Relaxed point defects in HfSn2O4 (P42/mbc)

Each is one defect in a periodic cell, named by the atoms that it adds and removes. Nearby atoms may have rearranged, and its site needn't be the most stable one. Unless it was free, the lattice is the bulk crystal's, which may come from another functional.

N in place of one O atom (Hf8NO31Sn16, charge +2, atomic moments summing to 0.8 μB), loosely relaxed in r2SCAN:
56
Lattice="0 8.7644 -6.2723 8.7644 0 -6.2723 -8.7644 0 -6.2723" pbc="T T T"
Sn 1.479 7.426 -15.63
O -3.336 7.903 -15.64
Hf 0.037 4.413 -14.087
O -1.443 5.897 -14.096
O 2.968 7.211 -14.077
Hf 4.388 8.737 -14.099
O -3.501 7.753 -12.553
Sn 1.309 1.481 -12.54
O -0.866 3.362 -12.538
O 0.969 5.418 -12.529
Sn 3.113 5.804 -12.512
Sn -5.738 5.852 -12.548
Sn -1.36 7.338 -12.533
O 5.301 7.715 -12.526
O -2.897 1.486 -10.967
O 1.48 2.886 -10.958
Hf 0.019 4.399 -10.974
O -1.464 5.892 -10.982
O 7.268 5.881 -10.952
O 2.966 7.246 -10.969
O -5.896 7.278 -10.97
Hf -4.434 8.753 -10.96
Sn 1.458 7.452 -9.46
O 3.289 0.856 -9.357
Sn -1.471 1.38 -9.404
Sn -5.876 3.03 -9.442
Sn 2.911 3.01 -9.384
O -1.046 3.538 -9.411
O 7.73 3.521 -9.373
O -7.697 5.246 -9.417
O 1.061 5.284 -9.404
Sn -2.899 5.736 -9.418
Sn 5.855 5.757 -9.361
O -3.359 7.863 -9.417
O -2.992 1.59 -7.875
Hf 0.012 4.429 -7.855
Hf -4.451 0.001 -7.833
O 5.873 1.468 -7.776
O -7.271 2.895 -7.84
O 1.458 2.913 -7.816
O -1.48 5.911 -7.844
O 2.856 7.32 -7.848
O -5.336 1.029 -6.259
O 3.47 1.017 -6.263
Sn 1.347 1.448 -6.286
O -0.971 3.409 -6.295
O 0.86 5.444 -6.259
Sn -1.333 7.31 -6.251
Sn -2.935 2.798 -6.233
Sn 5.731 2.946 -6.238
Hf 4.401 0.001 -4.693
N -2.927 1.567 -4.655
O 1.426 2.879 -4.72
Hf 0.001 4.415 -4.691
O 3.304 0.885 -3.157
Sn -1.564 1.472 -3.114

N in place of one O atom (Hf8NO31Sn16, charge +1), loosely relaxed in r2SCAN:
56
Lattice="0 8.7644 -6.2723 8.7644 0 -6.2723 -8.7644 0 -6.2723" pbc="T T T"
Sn 1.523 7.413 -15.784
O -3.302 7.879 -15.73
O -1.562 5.854 -14.197
O 2.905 7.306 -14.16
Hf 0.031 4.385 -14.13
Hf -4.278 8.752 -14.121
Sn 1.416 1.472 -12.542
O -0.836 3.342 -12.541
Sn -5.696 5.77 -12.543
N 0.653 5.776 -12.547
Sn 2.795 5.94 -12.543
Sn -1.237 6.999 -12.546
O -3.22 7.79 -12.545
O 5.274 7.774 -12.544
O -2.959 1.529 -10.982
O 1.533 2.964 -11.006
Hf 0.033 4.39 -10.956
O 7.276 5.848 -11.006
O -5.721 7.239 -11.008
Hf -4.279 8.754 -10.968
O -1.553 5.863 -10.886
O 2.899 7.312 -10.931
O 3.353 0.872 -9.458
Sn -1.46 1.36 -9.466
Sn -5.86 3.017 -9.46
O -7.689 5.233 -9.452
Sn 5.782 5.711 -9.501
Sn 2.906 3.017 -9.354
O -1.066 3.53 -9.429
O 7.699 3.529 -9.392
O 1.075 5.237 -9.362
O -3.299 7.88 -9.362
Sn -2.984 5.711 -9.32
Sn 1.521 7.419 -9.304
O -2.859 1.502 -7.866
Hf 4.368 0.019 -7.839
O 5.809 1.524 -7.834
O 1.395 2.795 -7.839
O -7.241 2.955 -7.816
Hf -0.029 4.372 -7.833
O -1.495 5.844 -7.807
O 3.043 7.238 -7.809
O -5.176 1.01 -6.271
O 3.365 0.992 -6.273
Sn 1.238 1.398 -6.274
Sn -3.065 2.918 -6.274
Sn 5.752 2.975 -6.275
O -0.906 3.318 -6.273
O 0.902 5.397 -6.275
Sn -1.339 7.321 -6.272
Hf 4.367 0.022 -4.706
O -2.858 1.502 -4.68
O 1.401 2.798 -4.711
Hf -0.027 4.372 -4.715
O 3.351 0.872 -3.083
Sn -1.458 1.357 -3.08

N in place of one O atom (Hf16NO63Sn32, charge -1), relaxed in r2SCAN:
112
Lattice="0 0 -12.5446 8.7644 8.7644 -6.2723 8.7644 -8.7644 -6.2723" pbc="T T T"
O 14.195 -0.883 -21.955
Sn 16.065 1.351 -21.947
O 11.679 -1.462 -20.403
Hf 13.146 -0.005 -20.382
O 14.616 1.483 -20.386
Sn 10.096 -7.299 -18.814
N 9.533 -3.189 -18.817
Sn 11.674 -2.938 -18.818
O 14.054 -1.021 -18.817
O 12.259 1.052 -18.816
Sn 10.1 1.463 -18.813
Sn 14.491 2.919 -18.814
O 9.639 5.438 -18.818
Hf 8.777 -4.375 -17.268
Hf 13.147 -0.007 -17.251
O 10.245 -5.87 -17.242
O 7.253 -2.953 -17.197
O 11.683 -1.465 -17.23
O 14.62 1.48 -17.246
O 10.238 2.906 -17.249
Hf 8.761 4.385 -17.248
O 7.287 5.862 -17.25
Sn 11.682 -5.734 -15.673
O 7.692 -5.276 -15.653
O 9.829 -3.523 -15.661
Sn 5.83 -3.052 -15.656
Sn 10.228 -1.361 -15.686
O 5.441 -0.877 -15.667
O 14.196 -0.883 -15.677
O 12.098 0.889 -15.678
Sn 7.297 1.339 -15.675
Sn 16.066 1.352 -15.683
Sn 11.682 3.046 -15.678
O 7.709 3.511 -15.679
O 9.82 5.259 -15.683
Sn 5.842 5.719 -15.678
O 10.24 -5.873 -14.108
Hf 8.757 -4.398 -14.118
O 7.286 -2.913 -14.102
O 2.902 -1.471 -14.106
O 11.666 -1.474 -14.109
Hf 4.376 0.009 -14.118
Hf 13.144 0.003 -14.113
O 5.851 1.487 -14.112
O 14.616 1.477 -14.112
O 10.238 2.904 -14.112
Hf 8.768 4.389 -14.11
O 7.29 5.863 -14.114
Sn 10.122 -7.313 -12.543
O 7.886 -5.454 -12.544
O 9.638 -3.335 -12.545
Sn 3.047 -2.917 -12.548
Sn 11.792 -2.925 -12.547
Sn 7.425 -1.468 -12.548
O 5.258 -1.05 -12.546
O 14.028 -1.049 -12.545
O 12.257 1.049 -12.544
O 3.504 1.061 -12.544
Sn 10.096 1.464 -12.541
Sn 5.712 2.931 -12.542
Sn 14.503 2.923 -12.542
O 7.89 3.333 -12.544
O 9.645 5.438 -12.545
Sn 7.436 7.308 -12.547
O 10.241 -5.87 -10.981
Hf 8.758 -4.397 -10.972
O 7.289 -2.909 -10.988
O 2.906 -1.475 -10.984
O 11.668 -1.477 -10.98
Hf 4.378 0.007 -10.972
Hf 13.144 0.001 -10.976
O 5.854 1.484 -10.977
O 14.619 1.474 -10.977
O 10.24 2.907 -10.975
Hf 8.769 4.39 -10.978
O 7.292 5.866 -10.976
Sn 11.683 -5.734 -9.413
O 7.693 -5.275 -9.437
O 9.829 -3.523 -9.427
Sn 5.832 -3.05 -9.434
Sn 10.228 -1.361 -9.406
Sn 1.465 -1.327 -9.416
O 5.441 -0.876 -9.42
O 3.322 0.87 -9.408
O 12.098 0.889 -9.412
Sn 7.296 1.339 -9.41
Sn 11.682 3.046 -9.405
O 7.709 3.511 -9.411
O 9.82 5.259 -9.405
Sn 5.842 5.718 -9.416
O 7.254 -2.954 -7.892
O 2.896 -1.471 -7.854
O 10.243 -5.872 -7.846
Hf 8.776 -4.375 -7.82
Hf 4.411 -0.021 -7.821
O 5.859 1.485 -7.846
O 10.235 2.902 -7.838
Hf 8.76 4.384 -7.841
O 7.284 5.859 -7.84
O 7.893 -5.476 -6.272
Sn 3.069 -2.894 -6.276
Sn 7.732 -1.63 -6.273
O 5.192 -1.063 -6.274
O 3.514 1.072 -6.271
Sn 5.712 2.913 -6.269
O 7.887 3.33 -6.271
Sn 7.426 7.304 -6.275
O 2.9 -1.476 -4.692
Hf 4.413 -0.024 -4.724
O 5.863 1.48 -4.698
Sn 1.465 -1.327 -3.134
O 3.322 0.87 -3.138
